Relaxed structures: I41/amd GdVO4(110) on Pnnm FeAs2(001)

2 cells of GdVO4(110) on 2 of FeAs2(001), with [1-1-1] along [010]; the film is strained by +2.3% and −4.7% in the plane and +0.6% along its normal. The learned potential PET-MAD placed the film on the substrate, for up to three pairs of terminations. DFT then relaxed up to 6 Å on each side of the interface, with the rest of the substrate held and the rest of the film rigid, and the same atoms of each slab alone.

The interface (64 As, 32 Fe, 16 Gd, 64 O and 16 V atoms), relaxed in r2SCAN+rVV10:
192
Lattice="0 5.9521 0 -10.4822 0 0 0 0 56" pbc="T T F"
As -6.957 0.884 6.616
As -1.716 0.884 6.616
As -8.764 5.07 6.613
As -3.522 5.07 6.613
Fe -7.859 2.978 6.742
Fe -2.618 2.978 6.742
Fe -10.479 0.001 7.976
Fe -5.237 0.001 7.976
As -9.552 2.15 7.961
As -4.311 2.15 7.961
As -6.167 3.803 7.961
As -0.926 3.803 7.961
As -6.927 0.822 9.431
As -1.686 0.822 9.431
As -8.791 5.133 9.432
As -3.55 5.133 9.432
Fe -7.861 2.977 9.461
Fe -2.62 2.977 9.461
Fe -10.48 0.001 10.863
Fe -5.239 0.001 10.863
As -9.543 2.162 10.854
As -4.301 2.162 10.854
As -6.179 3.789 10.854
As -0.938 3.789 10.854
As -6.926 0.818 12.286
As -1.685 0.818 12.286
Fe -7.862 2.976 12.286
Fe -2.621 2.976 12.286
As -8.797 5.134 12.286
As -3.556 5.134 12.286
Fe -5.241 0 13.718
Fe 0 0 13.718
As -9.547 2.158 13.718
As -4.306 2.158 13.718
As -6.177 3.794 13.718
As -0.936 3.794 13.718
As -6.926 0.818 15.15
As -1.685 0.818 15.15
Fe -7.862 2.976 15.15
Fe -2.621 2.976 15.15
As -8.797 5.134 15.15
As -3.556 5.134 15.15
Fe -5.241 0 16.582
Fe 0 0 16.582
As -9.547 2.158 16.582
As -4.306 2.158 16.582
As -6.177 3.794 16.582
As -0.936 3.794 16.582
As -6.926 0.818 18.014
As -1.685 0.818 18.014
Fe -7.862 2.976 18.014
Fe -2.621 2.976 18.014
As -8.797 5.134 18.014
As -3.556 5.134 18.014
Fe -5.241 0 19.445
Fe 0 0 19.445
As -9.547 2.158 19.445
As -4.306 2.158 19.445
As -6.177 3.794 19.445
As -0.936 3.794 19.445
As -6.926 0.818 20.877
As -1.685 0.818 20.877
Fe -7.862 2.976 20.877
Fe -2.621 2.976 20.877
As -8.797 5.134 20.877
As -3.556 5.134 20.877
Fe -5.241 0 22.309
Fe 0 0 22.309
As -9.547 2.158 22.309
As -4.306 2.158 22.309
As -6.177 3.794 22.309
As -0.936 3.794 22.309
As -6.92 0.814 23.745
Fe -7.862 2.975 23.738
Fe -2.621 2.975 23.748
As -8.803 5.137 23.746
As -1.69 0.811 23.764
As -3.552 5.14 23.763
As -4.292 2.143 25.143
As -9.574 2.156 25.145
As -6.152 3.793 25.149
As -0.952 3.807 25.144
Fe -0.019 5.95 25.158
Fe -5.223 5.951 25.158
As -6.945 0.812 26.584
Fe -7.863 2.973 26.554
Fe -2.622 2.975 26.616
As -8.78 5.133 26.585
As -1.662 0.809 26.754
As -3.583 5.141 26.751
As -4.324 2.067 27.921
As -9.551 2.206 27.931
As -6.18 3.737 27.945
As -0.922 3.882 27.921
Fe -10.35 0.012 27.984
Fe -5.375 5.936 27.985
O -6.349 0.224 29.639
O -9.361 5.707 29.628
O -4.005 2.737 29.864
O -1.23 3.192 29.875
V -7.859 5.939 30.467
Gd -10.473 1.431 30.833
V -2.619 2.959 30.835
Gd -5.253 4.482 30.836
O -8.269 1.345 31.478
O -7.457 4.579 31.478
O -2.185 1.572 31.723
O -3.062 4.337 31.734
O -4.796 0.164 32.342
O -5.681 2.831 32.344
O -10.049 3.082 32.348
O -0.449 5.749 32.337
Gd -7.863 2.959 33.191
V -5.25 1.487 33.297
V -10.477 4.429 33.297
Gd -2.622 5.935 33.331
O -6.658 1.176 34.186
O -9.068 4.743 34.184
O -3.877 1.77 34.25
O -1.366 4.15 34.254
O -1.392 1.176 34.882
O -9.107 1.772 34.857
O -6.618 4.146 34.856
O -3.851 4.742 34.883
V -0.001 1.471 35.812
Gd -2.622 2.958 35.821
V -5.242 4.447 35.812
Gd -7.863 5.934 35.821
O -10.029 0.142 36.765
O -0.455 2.8 36.766
O -4.788 3.118 36.765
O -5.696 5.776 36.766
O -3.075 1.313 37.425
O -7.408 1.631 37.422
O -8.316 4.289 37.425
O -2.167 4.607 37.422
Gd -5.243 1.472 38.368
V -7.863 2.958 38.377
Gd -0.002 4.448 38.368
V -2.622 5.934 38.377
O -1.232 0.277 39.315
O -9.254 2.662 39.312
O -6.473 3.253 39.315
O -4.013 5.638 39.312
O -6.472 0.277 39.969
O -4.012 2.664 39.969
O -1.231 3.253 39.969
O -9.253 5.64 39.969
Gd -0.001 1.47 40.914
V -2.622 2.959 40.906
Gd -5.242 4.446 40.914
V -7.863 5.935 40.906
O -8.317 1.312 41.859
O -2.168 1.63 41.858
O -3.075 4.288 41.859
O -7.409 4.606 41.858
O -4.787 0.143 42.515
O -5.696 2.801 42.519
O -10.029 3.119 42.515
O -0.455 5.777 42.519
V -5.243 1.47 43.47
Gd -7.864 2.96 43.462
V -0.002 4.446 43.47
Gd -2.623 5.936 43.462
O -6.635 1.189 44.406
O -3.852 1.75 44.41
O -1.394 4.165 44.406
O -9.093 4.726 44.41
O -1.393 1.194 45.004
O -9.093 1.746 45.003
O -6.634 4.17 45.004
O -3.852 4.722 45.003
V -0.002 1.471 45.923
V -5.243 4.447 45.923
Gd -2.622 2.959 46.005
Gd -7.863 5.935 46.005
O -10.05 0.12 46.856
O -0.434 2.825 46.852
O -4.809 3.097 46.856
O -5.675 5.801 46.852
O -2.982 1.384 47.641
O -7.504 1.564 47.64
O -8.223 4.36 47.641
O -2.263 4.54 47.64
Gd -5.245 1.471 48.323
Gd -0.004 4.447 48.323
V -7.864 2.961 48.617
V -2.623 5.937 48.617
O -1.175 0.025 49.484
O -9.312 2.915 49.48
O -6.416 3.002 49.484
O -4.071 5.891 49.48

The strained slab of I41/amd GdVO4(110) alone (16 Gd, 64 O and 16 V atoms), relaxed in r2SCAN+rVV10:
96
Lattice="0 5.9521 0 -10.4822 0 0 0 0 33.6" pbc="T T F"
O -6.43 0.042 6.87
O -4.06 2.892 6.871
O -1.188 3.019 6.871
O -9.301 5.868 6.871
V -2.624 2.955 7.751
V -7.865 5.931 7.751
Gd -0.004 1.467 8.015
Gd -5.245 4.443 8.015
O -8.218 1.374 8.727
O -2.271 1.561 8.728
O -2.977 4.35 8.728
O -7.513 4.537 8.728
O -4.82 0.114 9.534
O -5.67 2.82 9.535
O -10.062 3.09 9.535
O -0.428 5.796 9.535
Gd -7.866 2.955 10.398
Gd -2.624 5.931 10.398
V -5.245 1.467 10.47
V -0.004 4.443 10.47
O -6.63 1.184 11.397
O -3.86 1.75 11.397
O -1.389 4.16 11.397
O -9.101 4.726 11.397
O -1.388 1.174 12.027
O -9.103 1.761 12.027
O -6.629 4.15 12.027
O -3.862 4.737 12.027
V -0.004 1.468 12.97
Gd -2.625 2.955 12.979
V -5.245 4.444 12.97
Gd -7.866 5.931 12.979
O -10.033 0.139 13.923
O -0.458 2.797 13.924
O -4.791 3.115 13.923
O -5.699 5.773 13.924
O -3.079 1.31 14.583
O -7.411 1.628 14.58
O -8.32 4.286 14.583
O -2.17 4.604 14.58
Gd -5.246 1.469 15.526
V -7.866 2.955 15.535
Gd -0.005 4.445 15.526
V -2.625 5.931 15.535
O -1.235 0.274 16.473
O -9.257 2.659 16.47
O -6.476 3.25 16.473
O -4.016 5.635 16.47
O -6.475 0.274 17.127
O -4.015 2.661 17.127
O -1.234 3.25 17.127
O -9.256 5.637 17.127
Gd -0.004 1.467 18.073
V -2.625 2.956 18.064
Gd -5.245 4.443 18.073
V -7.866 5.932 18.064
O -8.32 1.309 19.017
O -2.171 1.627 19.016
O -3.079 4.285 19.017
O -7.412 4.603 19.016
O -4.791 0.14 19.673
O -5.699 2.798 19.677
O -10.032 3.116 19.673
O -0.458 5.774 19.677
V -5.246 1.467 20.628
Gd -7.867 2.957 20.619
V -0.005 4.443 20.628
Gd -2.626 5.933 20.619
O -6.638 1.186 21.564
O -3.855 1.747 21.568
O -1.397 4.162 21.564
O -9.096 4.723 21.568
O -1.396 1.191 22.161
O -9.096 1.743 22.161
O -6.637 4.167 22.161
O -3.855 4.719 22.161
V -0.005 1.468 23.081
V -5.246 4.444 23.081
Gd -2.625 2.956 23.163
Gd -7.866 5.932 23.163
O -10.053 0.118 24.014
O -0.437 2.822 24.01
O -4.812 3.094 24.014
O -5.678 5.798 24.01
O -2.985 1.381 24.799
O -7.507 1.561 24.798
O -8.226 4.357 24.799
O -2.266 4.537 24.798
Gd -5.248 1.468 25.481
Gd -0.007 4.444 25.481
V -7.867 2.958 25.775
V -2.626 5.934 25.775
O -1.178 0.023 26.642
O -9.315 2.912 26.638
O -6.419 2.999 26.642
O -4.074 5.888 26.638
